Relaxed structures: amorphous SiO2/HfO2 with an oxide layer of 75% Na and 25% Zr

Each slab has the added oxide between SiO2 below and HfO2 above. Learned potentials melted, quenched and relaxed it. DFT then relaxed only its middle, for up to 12 steps.

A slab (Hf24Na6O103Si24Zr2), relaxed in r2SCAN:
159
Lattice="10.5 0 0 0 10.5 0 0 0 28" pbc="T T F"
O 7.549 8.555 5.075
O 10.416 8.448 5.211
O 9.002 6.321 5.256
O 5.518 10.246 5.419
O 6.22 2.295 5.606
Si 8.935 7.883 5.616
O 3.552 1.296 5.716
O 8.865 1.651 5.799
O 2.268 9.375 5.828
O 0.997 1.225 5.945
O 2.024 6.709 5.868
O 0.493 4.634 6.014
Si 5.123 1.172 6.096
O 8.237 4.099 6.066
Si 1.264 8.144 6.115
Si 6.49 9.203 6.154
Si 7.66 2.62 6.318
Si 9.44 5.14 6.284
Si 2.34 0.419 6.35
Si 1.809 5.321 6.735
Si 10.136 1.412 6.769
O 3.163 4.462 7.037
O 5.609 8.139 7.009
O 8.773 8.165 7.224
O 7.305 10.165 7.202
O 9.89 0.076 7.648
O 5.156 1.197 7.734
O 0.75 8.021 7.664
O 10.246 2.674 7.798
O 9.471 5.821 7.762
O 7.465 2.416 7.922
Si 8.641 9.618 7.926
O 2.434 0.303 7.96
O 1.423 5.681 8.288
O 5.323 3.706 8.434
Si 4.047 4.688 8.429
O 4.529 6.225 8.441
Si 0.167 6.698 8.461
Si 5.025 7.752 8.485
Si 6.013 2.256 8.631
O 3.753 8.69 8.901
Si 2.85 10.006 9.319
Si 10.446 2.555 9.505
Na 7.956 4.967 9.497
O 8.336 9.402 9.47
O 6.19 7.865 9.575
O 1.54 2.693 9.696
O 3.452 4.371 9.88
O 10.073 7.046 9.851
O 1.432 9.649 9.988
O 10.017 1.083 10.062
O 6.346 1.833 10.123
O 3.645 0.427 10.393
O 9.789 3.848 10.375
Si 7.224 8.743 10.449
Si 2.398 3.545 10.773
Si 0.33 10.405 10.952
Si 9.59 7.53 11.317
O 7.954 7.597 11.344
O 6.536 9.923 11.257
O 1.505 4.675 11.492
O 10.048 9.047 11.472
Si 6.49 1.034 11.552
O 3.024 2.547 11.872
Si 10.422 4.583 11.87
Si 3.596 0.991 11.953
O 0.911 0.655 12.194
O 9.969 6.191 12.152
O 5.149 1.306 12.366
O 7.731 1.51 12.414
O 10.128 3.766 13.143
O 3.173 10.474 13.094
Si 7.799 2.115 13.984
O 7.599 3.674 14.058
O 9.981 9.42 14.091
Hf 1.311 10.347 14.111
Na 2.241 3.403 14.532
O 9.274 1.699 14.609
Na 7.057 6.764 14.579
Na 0.042 7.054 14.691
Na 4.936 10.495 14.689
O 6.911 1.157 14.974
O 1.856 8.744 15.087
O 1.768 1.293 15.309
Zr 9.52 3.99 15.259
O 0.804 4.97 15.31
O 7.295 8.857 15.259
Hf 8.725 10.267 15.316
O 8.445 5.543 15.787
O 2.691 3.418 16.849
O 6.089 6.808 16.764
O 10.354 10.204 16.755
O 8.085 3.201 16.887
O 5.516 3.339 16.912
O 5.351 10.484 16.921
O 0.118 3.177 17.015
O 0.073 6.962 16.987
Hf 1.464 8.508 17.03
O 2.635 6.955 17.112
Zr 6.817 4.964 17.222
Hf 6.593 8.697 17.234
O 7.881 10.437 17.203
Hf 1.636 1.687 17.302
Hf 6.733 1.67 17.311
Hf 1.607 5.207 17.3
O 2.53 10.109 17.638
O 8.215 8.355 18.422
Hf 4.144 3.514 18.533
Na 4.311 6.754 18.534
Hf 4.232 0.013 18.623
Hf 9.375 3.297 18.594
O 8.319 5.152 18.597
Hf 9.504 6.823 18.63
Hf 9.414 10.333 18.597
O 3.076 1.754 18.739
O 8.244 1.633 18.847
O 2.941 4.981 18.805
O 0.298 1.478 18.948
O 5.403 8.789 18.923
O 5.594 1.59 18.999
O 5.707 4.902 18.971
O 0.307 5.088 18.956
O 0.306 8.647 18.997
O 4.424 3.349 20.692
O 9.676 3.352 20.682
O 4.425 6.846 20.691
O 9.676 6.844 20.682
O 4.429 10.345 20.69
O 9.679 10.344 20.682
O 1.704 3.34 20.884
O 6.951 3.344 20.887
O 1.704 6.84 20.886
O 6.953 6.843 20.887
O 1.706 10.341 20.881
O 6.953 10.343 20.883
Hf 0.594 1.589 21.166
Hf 5.841 1.593 21.176
Hf 0.59 5.091 21.169
Hf 5.839 5.094 21.177
Hf 0.593 8.589 21.167
Hf 5.842 8.594 21.175
Hf 3.174 3.339 22.276
Hf 8.428 3.344 22.27
Hf 3.176 6.839 22.276
Hf 8.43 6.841 22.271
Hf 3.176 10.339 22.273
Hf 8.43 10.342 22.267
O 4.472 1.593 22.647
O 9.723 1.595 22.636
O 9.722 5.096 22.643
O 4.471 8.592 22.647
O 9.724 8.592 22.638
O 2.029 1.588 22.697
O 7.284 1.592 22.697
O 2.028 5.088 22.699
O 4.469 5.094 22.65
O 7.282 5.093 22.7
O 2.029 8.591 22.698
O 7.283 8.594 22.698

A slab (Hf24Na6O103Si24Zr2), relaxed in r2SCAN:
159
Lattice="10.5 0 0 0 10.5 0 0 0 28" pbc="T T F"
O 5.884 4.93 5.084
O 6.747 2.186 5.171
O 7.482 9.965 5.237
O 4.007 6.961 5.369
O 6.456 7.503 5.382
O 4.28 2.982 5.533
O 2.08 8.963 5.577
O 2.395 1.121 5.653
Si 5.82 3.424 5.74
O 1.711 3.65 5.737
O 1.597 6.34 5.706
Si 5.43 6.338 5.812
Si 7.099 0.85 6.037
Si 7.484 8.54 6.048
Si 2.645 7.499 6.058
O 8.898 7.745 6.095
Si 2.865 2.581 6.173
O 9.919 5.189 6.156
Si 1.023 4.974 6.348
Si 1.762 10.338 6.407
O 0.201 0.15 6.737
O 5.765 0.5 6.937
Si 9.241 6.435 6.985
O 8.332 1.097 7.057
O 6.34 3.605 7.281
O 5.428 6.012 7.427
O 7.07 8.876 7.597
O 7.943 5.783 7.677
O 2.886 7.628 7.663
O 3.097 2.569 7.773
Si 9.657 0.679 7.867
O 1.308 4.886 7.95
O 2.472 10.2 7.851
Si 6.574 5.019 8.064
O 10.321 6.966 8.107
Si 6.027 9.979 8.187
Si 3.154 8.936 8.585
O 10.076 2.051 8.662
O 4.735 9.194 8.715
O 9.425 9.971 8.938
Si 0.546 5.808 9.06
Si 3.261 2.722 9.375
O 6.743 0.134 9.469
O 6.505 4.812 9.601
Na 8.103 7.748 9.581
O 9.873 4.982 9.82
O 1.763 2.809 9.935
O 4.007 1.431 10.047
O 3.919 4.066 10.013
O 2.47 8.829 10.018
Si 0.377 2.092 10.115
O 1.44 6.511 10.169
Si 9.857 10.016 10.518
O 0.553 0.573 10.663
Si 1.478 7.942 10.943
O 10.412 8.55 10.896
Si 6.869 5.105 11.144
Si 6.889 10.421 11.084
O 10.145 2.855 11.308
Si 9.568 4.353 11.306
O 7.402 6.592 11.317
O 8.546 0.023 11.361
O 8.008 4.045 11.536
O 6.505 8.978 11.59
Si 4.346 1.332 11.668
Si 4.061 4.288 11.659
O 5.978 1.06 11.798
O 5.559 4.819 11.995
O 4.01 2.789 12.297
O 3.071 5.334 12.309
O 10.156 5.328 12.425
O 1.998 7.947 12.423
O 3.496 0.243 12.47
Zr 6.82 7.595 13.104
Hf 3.105 6.809 13.7
O 5.032 7.176 13.696
Na 9.041 0.198 13.787
O 1.142 1.842 13.919
Si 9.662 5.775 13.928
O 8.101 6.198 13.953
Hf 2.315 0.208 14.112
O 0.107 7.001 14.372
O 7.585 8.959 14.388
O 0.507 9.941 14.604
O 9.884 4.546 14.941
O 2.773 8.619 14.979
O 8.672 1.99 15.189
O 2.621 5.619 15.166
Na 5.685 1.252 15.307
Zr 0.061 2.686 15.283
O 3.396 1.159 15.431
Hf 0.654 8.319 15.683
Na 7.654 4.931 16
Hf 7.586 8.711 16.354
O 5.429 9.237 16.621
O 6.537 3.052 16.73
O 1.52 3.374 16.713
O 9.556 8.546 16.849
O 7.057 6.898 16.893
O 7.453 0.106 17.091
Hf 2.615 5.299 17.105
Hf 3.479 8.568 17.056
O 10.265 1.643 17.205
Hf 8.217 1.996 17.172
O 1.724 7.328 17.185
Hf 2.829 1.635 17.329
O 2.245 10.124 17.329
O 4.201 6.531 17.399
O 3.831 3.724 17.69
O 9.059 3.765 17.934
O 4.575 1.313 18.183
Na 0.167 10.271 18.362
Hf 0.378 3.3 18.522
Hf 5.603 3.269 18.459
Na 10.061 6.728 18.511
Hf 5.829 6.956 18.48
Hf 5.856 10.255 18.492
O 1.422 5.023 18.818
O 4.407 8.732 18.843
O 6.992 1.673 19.006
O 1.693 1.777 19.014
O 6.453 5.08 18.953
O 7.051 8.602 18.964
O 0.427 3.354 20.64
O 5.678 3.354 20.634
O 0.429 6.853 20.63
O 5.68 6.854 20.627
O 0.431 10.367 20.63
O 5.682 10.364 20.632
O 2.952 3.353 20.834
O 8.203 3.357 20.837
O 2.951 6.851 20.818
O 8.202 6.859 20.825
O 2.955 10.357 20.821
O 8.205 10.36 20.828
Hf 1.835 1.604 21.12
Hf 7.087 1.608 21.122
Hf 1.835 5.101 21.119
Hf 7.087 5.106 21.116
Hf 1.839 8.605 21.107
Hf 7.09 8.609 21.115
Hf 4.423 3.352 22.217
Hf 9.671 3.356 22.223
Hf 4.42 6.851 22.206
Hf 9.671 6.857 22.212
Hf 4.421 10.354 22.211
Hf 9.675 10.358 22.215
O 0.463 1.604 22.594
O 3.272 1.6 22.646
O 5.711 1.606 22.591
O 0.462 5.109 22.591
O 3.273 5.107 22.643
O 5.711 5.106 22.583
O 8.521 5.112 22.645
O 0.463 8.609 22.574
O 3.272 8.602 22.632
O 5.711 8.605 22.579
O 8.524 8.607 22.643
O 8.523 1.607 22.65

A slab (Hf24Na6O103Si24Zr2), relaxed in r2SCAN:
159
Lattice="10.5 0 0 0 10.5 0 0 0 28" pbc="T T F"
O 0.84 8.941 5.217
O 9.098 7.178 5.46
O 5.346 7.885 5.536
O 3.725 9.862 5.48
O 8.989 4.465 5.722
O 6.382 10.398 5.671
O 1.665 0.791 5.784
O 8.192 1.866 5.877
O 2.261 3.598 5.948
O 4.191 5.452 5.913
O 6.791 5.821 5.937
Si 2.143 9.735 5.921
Si 9.937 8.491 5.996
Si 5.168 9.394 6.104
O 8.937 9.77 6.086
Si 8.383 5.905 6.206
Si 5.375 6.476 6.335
Si 7.77 0.373 6.385
Si 1.586 2.216 6.546
Si 9.028 3.075 6.574
Si 2.922 4.879 6.74
O 0.037 2.566 6.752
O 1.899 6.135 6.979
O 2.336 8.826 7.282
O 10.449 7.977 7.451
O 5.347 9.317 7.733
O 8.534 5.994 7.831
Si 1.474 7.513 7.759
O 2.355 1.893 7.933
O 5.153 6.781 7.932
O 7.542 0.557 7.98
O 8.458 3.424 8.072
O 3.437 4.273 8.171
Si 5.214 8.133 8.847
Si 8.52 4.809 8.942
Si 2.932 2.97 8.986
O 1.567 7.282 9.358
Si 7.487 10.148 9.398
Na 0.721 0.146 9.515
O 6.733 8.695 9.468
O 9.921 4.637 9.713
Na 6.245 2.815 9.83
O 4.044 2.278 9.907
O 1.632 3.34 9.883
O 7.274 5.018 9.958
O 4.16 8.032 9.957
O 9.028 10.081 10.029
O 7.139 0.898 10.436
O 9.8 2.023 10.378
Si 0.149 3.413 10.518
O 4.406 10.292 10.722
Si 1.59 7.49 11.007
Si 8.709 0.915 11.073
Si 3.868 1.234 11.239
O 1.155 9.091 11.194
O 2.201 0.982 11.374
Si 4.145 8.745 11.492
Si 7.144 5.002 11.662
O 0.526 6.5 11.697
O 2.997 7.367 11.778
O 6.718 3.496 11.923
O 0.204 3.892 12.06
O 8.612 5.532 12.115
O 5.583 8.502 12.225
Si 1.862 10.134 12.259
O 6.078 6.01 12.373
O 4.509 1.926 12.5
Si 10.187 5.391 12.525
O 8.76 0.886 12.616
O 3.274 9.531 12.715
Si 6.074 7.398 13.32
O 1.072 10.41 13.575
Zr 5.909 2.86 13.851
O 7.591 7.502 13.883
Na 9.463 2.491 14.109
O 10.2 5.442 14.114
Na 4.591 9.965 14.317
O 7.644 4.022 14.357
Na 3.393 6.009 14.544
Na 7.917 10.13 14.504
O 5.117 7.603 14.604
O 5.954 1.13 14.844
O 4.902 4.215 14.79
Zr 8.217 5.794 14.833
Si 0.553 9.939 15.037
O 0.1 8.397 15.084
O 9.953 0.615 15.241
O 1.611 10.164 16.302
O 6.784 6.061 16.439
O 4.274 9.705 16.544
O 9.336 6.065 16.564
O 6.858 9.57 16.642
O 4.138 2.564 16.708
O 9.365 2.874 16.679
O 4.2 6.198 16.708
O 1.36 2.788 16.791
O 6.623 2.775 16.754
O 1.393 6.111 16.76
Hf 5.339 7.952 16.846
Hf 5.444 0.963 16.917
Hf 5.217 4.347 16.864
Hf 10.485 1.155 17.138
Hf 0.014 7.775 17.057
Hf 0.142 4.435 17.188
O 9.79 9.663 17.281
Hf 2.773 9.754 18.11
Hf 2.783 2.625 18.237
Hf 7.939 2.789 18.235
Hf 7.86 6.128 18.238
Hf 2.8 6.219 18.231
O 3.863 8.018 18.343
Hf 8.041 9.666 18.271
O 3.816 4.41 18.393
O 3.9 0.865 18.456
O 9.023 1.082 18.514
O 9.038 7.748 18.465
O 6.576 0.901 18.628
O 9.122 4.506 18.566
O 6.512 7.828 18.587
O 1.359 8.028 18.566
O 1.363 0.905 18.674
O 6.516 4.503 18.651
O 1.338 4.457 18.76
O 2.455 2.686 20.349
O 7.703 2.697 20.341
O 2.457 6.192 20.348
O 7.706 6.183 20.34
O 2.453 9.688 20.348
O 7.701 9.685 20.34
O 5.177 2.691 20.535
O 10.429 2.691 20.535
O 5.18 6.189 20.533
O 10.432 6.191 20.54
O 5.175 9.691 20.536
O 10.427 9.691 20.535
Hf 1.046 0.94 20.831
Hf 6.293 0.94 20.823
Hf 1.049 4.44 20.831
Hf 6.3 4.44 20.826
Hf 1.048 7.941 20.833
Hf 6.295 7.94 20.823
Hf 3.714 2.688 21.931
Hf 8.961 2.689 21.924
Hf 3.717 6.188 21.929
Hf 8.961 6.187 21.927
Hf 3.711 9.688 21.932
Hf 8.96 9.688 21.924
O 2.42 0.939 22.303
O 7.67 0.941 22.289
O 2.425 4.441 22.301
O 7.672 4.442 22.302
O 2.423 7.941 22.304
O 7.671 7.937 22.292
O 4.863 0.94 22.355
O 10.11 0.939 22.353
O 4.867 4.439 22.354
O 10.114 4.438 22.355
O 4.865 7.938 22.352
O 10.111 7.941 22.356

A slab (Hf24Na6O103Si24Zr2), relaxed in r2SCAN:
159
Lattice="10.5 0 0 0 10.5 0 0 0 28" pbc="T T F"
O 9.739 0.756 5.131
O 1.187 9.284 5.261
O 8.251 6.157 5.543
O 9.006 8.667 5.459
O 8.738 3.546 5.558
Si 10.173 9.781 5.717
O 2.245 6.961 5.918
O 3.973 8.956 5.86
O 6.047 0.08 5.976
Si 9.345 2.083 6.042
O 5.645 2.652 6.068
O 3.972 4.904 6.067
O 6.487 8.022 6.129
Si 2.411 8.58 6.133
Si 8.047 7.609 6.256
Si 8.325 4.835 6.48
Si 5.438 9.182 6.536
O 3.032 2.526 6.586
O 0.265 2.458 6.708
Si 4.377 3.445 6.699
Si 6.451 1.424 6.78
Si 2.793 5.747 6.846
O 8.058 1.578 6.902
Si 1.647 2.975 7.34
O 1.712 4.614 7.318
O 6.914 4.845 7.326
O 10.213 9.863 7.338
O 9.506 5.06 7.592
O 2.159 9.079 7.669
O 8.411 7.379 7.865
O 3.34 6.514 8.159
O 5.422 9.258 8.179
O 5.941 1.275 8.313
O 4.755 3.789 8.26
O 0.404 7.352 8.262
Si 0.667 8.96 8.282
Si 9.608 6.411 8.491
Si 6.05 4.673 8.707
O 1.731 2.239 8.769
Si 5.784 10.445 9.22
O 5.111 5.787 9.74
Si 3.473 6.037 9.688
O 7.088 4.155 9.773
O 0.82 9.288 9.846
Na 9.116 3.258 10.028
O 2.554 4.723 10.014
O 9.627 5.821 9.988
O 7.092 9.942 10.066
Si 1.953 3.161 10.175
O 4.677 0.271 10.375
O 2.904 7.362 10.54
O 3.173 2.383 10.914
O 0.625 2.974 10.973
Si 1.604 8.368 11
O 8.269 1.462 11.341
Si 4.373 1.51 11.432
Si 9.88 6.218 11.544
Si 7.751 10.389 11.488
O 5.659 2.487 11.649
O 0.476 7.376 11.601
Na 6.548 5.087 11.775
Na 4.279 8.932 11.802
Na 1.074 0.949 12.032
O 8.4 6.713 12.022
O 8.741 9.297 12.099
O 2.06 9.387 12.1
Si 7.021 1.948 12.374
O 10.398 5.046 12.494
O 6.634 0.343 12.619
O 3.881 0.882 12.828
Si 8.321 7.997 13.063
O 7.505 3.028 13.424
O 6.78 8.142 13.481
O 3.984 9.027 14.042
Si 0.152 4.704 14.061
Na 1.159 8.542 14.14
O 9.422 7.749 14.199
Si 3.905 0.143 14.282
O 0.077 3.098 14.338
O 1.519 5.349 14.663
O 9.243 5.11 14.832
O 5.597 5.903 14.81
Zr 5.392 7.863 14.942
Na 2.345 3.011 15.029
O 2.549 0.624 15.051
O 5.188 0.631 15.125
O 8.614 0.952 15.061
Zr 8.639 2.913 15.14
Hf 9.364 6.773 16.072
O 0.793 7.558 16.306
O 7.056 3.728 16.408
O 3.979 6.938 16.465
O 8.684 8.74 16.494
O 6.251 8.775 16.496
O 3.692 4.367 16.637
Hf 5.668 5.382 16.744
Hf 2.103 5.946 16.668
O 7.456 6.414 16.748
Hf 8.998 0.171 16.846
O 3.748 9.484 16.855
O 0.439 10.189 16.907
Hf 5.522 0.122 17.037
O 0.28 5.042 16.979
Hf 2.292 0.39 17.103
O 9.358 2.389 17.122
O 1.77 2.306 17.51
O 7.193 1.064 17.681
O 4.13 1.392 17.772
Hf 7.471 3.008 18.24
Hf 0.257 3.552 18.225
Hf 7.419 7.976 18.177
Hf 0.395 8.442 18.234
Hf 3.629 3.229 18.28
O 9.358 7.117 18.262
Hf 3.985 8.061 18.297
O 5.62 6.799 18.404
O 2.135 7.138 18.369
O 5.599 3.988 18.578
O 8.937 4.239 18.842
O 2.082 4.441 18.81
O 5.608 9.465 18.797
O 2.08 9.714 18.8
O 9.068 9.697 18.784
O 0.306 3.126 20.412
O 3.831 3.127 20.414
O 7.319 3.124 20.417
O 0.321 8.377 20.41
O 3.841 8.379 20.407
O 7.331 8.376 20.412
O 0.322 0.404 20.603
O 3.826 0.406 20.601
O 7.325 0.406 20.61
O 0.323 5.652 20.61
O 3.829 5.653 20.611
O 7.325 5.655 20.616
Hf 2.073 4.546 20.894
Hf 5.576 4.54 20.903
Hf 9.07 4.54 20.9
Hf 2.075 9.795 20.887
Hf 5.577 9.791 20.891
Hf 9.072 9.79 20.893
Hf 0.318 1.878 21.995
Hf 3.823 1.877 21.995
Hf 7.321 1.877 22.002
Hf 0.327 7.129 21.996
Hf 3.832 7.131 21.995
Hf 7.329 7.131 22.002
O 2.072 0.737 22.413
O 5.568 0.731 22.418
O 9.073 0.731 22.42
O 2.065 3.176 22.362
O 5.57 3.174 22.38
O 9.064 3.175 22.378
O 2.078 5.99 22.419
O 5.576 5.986 22.427
O 9.08 5.984 22.424
O 2.082 8.429 22.359
O 5.582 8.428 22.37
O 9.077 8.427 22.373

A slab (Hf24Na6O103Si24Zr2), relaxed in r2SCAN:
159
Lattice="10.5 0 0 0 10.5 0 0 0 28" pbc="T T F"
O 8.508 2.124 5.131
O 8 7.351 5.142
O 0.157 7.94 5.099
O 2.84 7.321 5.181
O 0.565 1.267 5.286
O 5.411 6.386 5.346
O 2.162 9.77 5.295
O 5.884 2.443 5.371
O 3.276 1.653 5.502
O 7.429 4.682 5.499
O 9.048 9.944 5.497
Si 1.643 8.293 5.678
Si 9.2 8.319 5.748
Si 9.534 1 5.764
Si 7.337 3.072 5.805
Si 6.974 6.236 5.818
Si 1.981 0.748 5.911
Si 3.934 6.487 6.04
Si 4.66 1.943 6.321
O 3.195 5.057 6.266
O 4.979 0.571 7.136
O 1.437 8.235 7.275
O 9.583 1.3 7.368
O 7.467 2.858 7.413
O 4.41 3.12 7.41
O 7.012 6.582 7.419
O 9.196 7.953 7.351
O 4.149 7.168 7.482
O 1.915 0.639 7.556
Si 3.121 4.091 7.553
O 1.792 3.168 7.685
O 7.395 0.229 7.983
Si 8.22 1.629 8.171
Si 5.835 0.018 8.389
Si 8.152 7.243 8.379
O 5.551 8.969 8.527
Si 1.863 1.843 8.648
Na 0.866 5.202 8.785
O 3.118 4.966 8.861
O 8.989 5.84 8.935
Si 4.449 7.858 8.86
Si 1.532 8.57 8.905
O 3.073 8.497 9.388
O 0.545 2.193 9.496
O 3.131 1.855 9.601
O 8.439 1.837 9.728
O 0.674 7.381 9.652
O 7.611 7.886 9.732
O 0.977 9.929 9.688
O 5.441 0.781 9.771
Na 5.014 4.588 9.879
O 5.161 6.88 9.934
Si 9.807 2.232 10.494
Si 8.786 5.238 10.473
Si 4.307 1.536 10.717
O 7.181 5.427 10.69
Si 6.602 6.987 10.688
O 9.505 3.814 10.778
Si 0.112 7.425 11.22
O 4.99 2.921 11.285
Si 0.466 10.115 11.271
O 9.582 6.237 11.448
O 10.2 1.034 11.537
O 9.928 8.874 11.464
O 3.646 0.807 11.942
O 6.479 7.588 12.117
O 1.403 7.238 12.153
O 1.645 9.833 12.368
O 4.671 5.175 12.655
Si 5.084 3.606 12.832
Na 2.322 4.992 12.768
Si 2.082 8.374 13.154
O 6.613 3.52 13.318
O 3.61 7.905 13.286
O 1.301 2.854 13.584
Hf 5.378 6.934 13.615
Zr 2.696 1.413 13.76
O 4.068 2.891 13.841
O 8.909 4.169 14.32
O 1.136 5.583 14.557
O 6.133 8.366 14.643
O 1.345 8.569 14.555
Si 7.341 4.139 14.664
O 3.993 0.134 14.824
O 9.127 7.259 14.775
O 6.673 5.693 14.86
Na 9.617 10.293 14.966
Hf 0.261 3.833 15.091
O 1.471 0.717 15.329
O 7.491 0.538 15.41
Hf 0.328 6.953 15.708
Hf 5.83 10.037 15.697
O 6.927 3.278 15.973
O 9.76 2.33 16.143
Hf 7.761 7.123 16.238
Hf 2.536 9.694 16.251
O 10.165 5.186 16.638
O 1.84 3.214 16.696
O 1.955 7.802 16.823
Hf 7.914 1.812 17.044
O 9.469 8.077 17.038
O 6.573 8.546 16.999
Na 4.805 2.572 17.125
O 4.32 9.717 17.141
Hf 0.709 1.626 17.4
O 6.324 0.683 17.75
O 7.878 5.911 17.836
O 1.605 10.413 17.805
O 9.418 0.523 17.857
O 3.467 5.657 18.07
Zr 9.418 4.793 18.543
O 8.213 3.164 18.596
Hf 2.379 4.069 18.573
Hf 2.353 7.171 18.698
Hf 9.482 9.211 18.668
Hf 5.754 9.4 18.664
O 0.946 5.623 18.897
Na 5.67 5.552 18.878
O 0.612 2.892 19.016
O 3.943 3.035 19.11
O 4.206 8.114 19.17
O 0.625 8.257 19.207
O 7.635 8.614 19.209
O 2.4 4.341 20.787
O 5.897 4.348 20.784
O 9.399 4.342 20.782
O 2.401 9.59 20.786
O 5.898 9.597 20.782
O 9.395 9.593 20.783
O 2.398 1.812 20.978
O 5.897 1.82 20.976
O 9.399 1.815 20.978
O 2.398 7.062 20.98
O 5.898 7.07 20.983
O 9.398 7.065 20.973
Hf 0.649 2.929 21.268
Hf 4.147 2.933 21.268
Hf 7.649 2.933 21.265
Hf 0.649 8.179 21.265
Hf 4.146 8.182 21.27
Hf 7.649 8.184 21.266
Hf 2.397 0.343 22.37
Hf 5.897 0.347 22.366
Hf 9.396 0.344 22.368
Hf 2.397 5.593 22.371
Hf 5.897 5.596 22.371
Hf 9.397 5.595 22.365
O 0.648 4.299 22.739
O 4.149 4.301 22.742
O 7.648 4.301 22.739
O 0.646 9.549 22.736
O 4.149 9.551 22.743
O 7.648 9.551 22.741
O 0.648 1.49 22.797
O 4.147 1.492 22.794
O 7.647 1.494 22.791
O 0.645 6.742 22.794
O 4.146 6.742 22.798
O 7.651 6.744 22.793

A slab (Hf24Na6O103Si24Zr2), relaxed in r2SCAN:
159
Lattice="10.5 0 0 0 10.5 0 0 0 29" pbc="T T F"
O 2.934 7.616 5.404
O 2.021 5.082 5.557
O 2.283 10.496 5.772
O 10.009 3.853 5.923
O 4.697 5.555 5.962
Si 3.159 6.142 6.088
O 1.854 2.555 6.177
O 7.084 4.106 6.178
Si 2.674 8.983 6.286
Si 1.091 3.98 6.356
O 6.705 0.15 6.536
O 4.266 1.364 6.743
O 9.384 10.019 6.732
Si 2.622 1.268 6.756
Si 8.585 3.684 6.769
Si 6.032 5.204 6.852
O 4.204 9.258 6.863
Si 5.177 0.056 7.143
O 8.49 2.088 7.113
O 6.965 6.523 7.105
O 1.292 8.655 7.117
Si 8.154 0.487 7.263
O 9.471 7.399 7.336
Si 10.236 8.835 7.528
O 2.877 6.383 7.675
O 1.141 4.42 7.922
O 8.774 4.814 7.949
Si 8.352 6.4 7.968
O 2.164 1.002 8.315
O 5.543 4.683 8.325
Si 2.068 5.465 8.738
O 5.476 10.496 8.705
O 8.065 0.122 8.842
O 10.206 9.215 9.109
O 8.15 6.766 9.544
O 1.091 6.321 9.614
Na 3.999 8.253 9.598
O 3.245 4.808 9.676
Si 4.959 5.189 9.747
Si 2.328 1.312 9.866
Si 9.117 10.135 9.999
O 1.963 2.833 10.148
O 5.273 6.645 10.076
Si 5.354 0.624 10.218
O 3.957 1.611 10.206
O 1.757 0.119 10.731
O 5.006 3.911 10.784
O 6.55 1.335 10.871
Si 3.416 3.36 10.858
O 8.336 9.018 10.907
O 9.618 0.831 11.002
Si 8.497 7.382 11.011
O 2.039 8.079 11.108
O 4.818 9.828 11.065
Si 1.062 6.75 11.186
O 9.993 6.968 11.422
Si 1.697 9.47 11.895
Na 6.78 3.232 11.96
O 0.111 3.217 12.218
O 1.678 5.66 12.161
O 7.618 6.904 12.297
Si 9.91 1.789 12.429
O 3.048 3.197 12.39
Na 7.318 10.42 12.438
O 4.641 7.76 12.495
O 0.329 9.139 12.608
Si 4.473 9.354 12.591
O 2.941 9.846 12.886
O 8.394 1.944 13.071
O 0.379 0.975 13.474
Zr 1.48 4.146 13.494
O 4.926 5.329 13.553
O 5.398 10.023 13.716
Si 4.791 6.895 13.856
Si 7.813 7.228 13.912
O 8.365 8.762 14.044
O 5.819 2.902 14.116
Na 3.547 1.429 14.213
Hf 10.103 9.742 14.382
O 6.25 7.396 14.522
Si 4.831 4.105 14.662
O 8.655 6.116 14.692
O 3.24 3.752 14.833
O 0.985 5.772 14.819
O 3.617 7.416 14.797
Hf 7.582 2.155 14.973
O 0.054 3.463 14.962
O 9.189 0.846 15.386
O 0.884 8.852 15.49
Zr 5.914 9.413 15.725
O 6.551 0.781 15.93
Hf 1.912 7.131 15.894
O 5.487 4.587 16.052
Hf 9.779 5.107 16.091
Hf 0.298 1.871 16.268
O 8.079 3.524 16.325
O 2.238 1.463 16.429
O 7.375 8.674 16.844
O 4.309 9.673 16.792
Na 3.04 3.841 17.145
O 3.164 6.22 17.125
O 0.497 6.314 17.273
O 0.166 3.444 17.546
O 8.385 5.882 17.514
O 10.223 0.597 17.686
Hf 6.71 4.653 17.662
Na 7.924 0.395 17.789
Hf 3.002 0.242 17.858
O 5.952 6.512 18.241
O 1.708 9.409 18.304
Hf 7.666 7.624 18.484
O 4.962 3.933 18.594
Hf 3.989 6.219 18.873
O 9.754 8.138 19.083
Hf 0.546 6.417 19.313
Hf 0.144 10.067 19.327
O 4.186 0.691 19.396
O 2.221 5.05 19.434
O 7.054 9.308 19.414
O 1.617 1.484 19.494
Hf 0.094 2.938 19.485
O 7.343 4.171 19.654
O 2.884 7.656 19.662
O 9.312 1.438 19.782
O 9.933 4.882 19.855
Hf 5.587 3.525 20.474
Hf 5.567 10.113 20.53
O 6.425 1.677 20.739
O 4.582 5.389 20.69
O 7.172 6.733 20.782
O 5.033 8.15 21.108
O 1.505 9.958 21.106
O 1.141 3.314 21.232
O 1.359 6.574 21.246
O 9.516 9.933 21.23
Hf 2.717 1.322 21.368
Hf 8.323 1.179 21.52
O 3.765 3.14 21.521
Hf 2.659 4.935 21.546
Hf 8.356 5.002 21.486
O 9.402 6.792 21.484
Hf 2.948 8.359 21.555
O 9.011 3.098 21.725
O 3.944 10.283 21.793
Hf 8.018 8.302 21.891
O 7.016 10.095 21.889
O 6.447 4.514 22.266
Hf 5.573 6.378 22.345
O 3.578 6.525 22.606
Hf 0.324 10.032 22.819
Hf 0.148 3.147 22.926
Hf 0.262 6.685 22.945
O 1.536 1.363 23.031
O 9.532 1.182 23.213
O 1.617 8.41 23.185
O 1.528 4.789 23.254
O 9.552 4.972 23.266
O 6.849 7.505 23.296
O 9.59 8.442 23.37
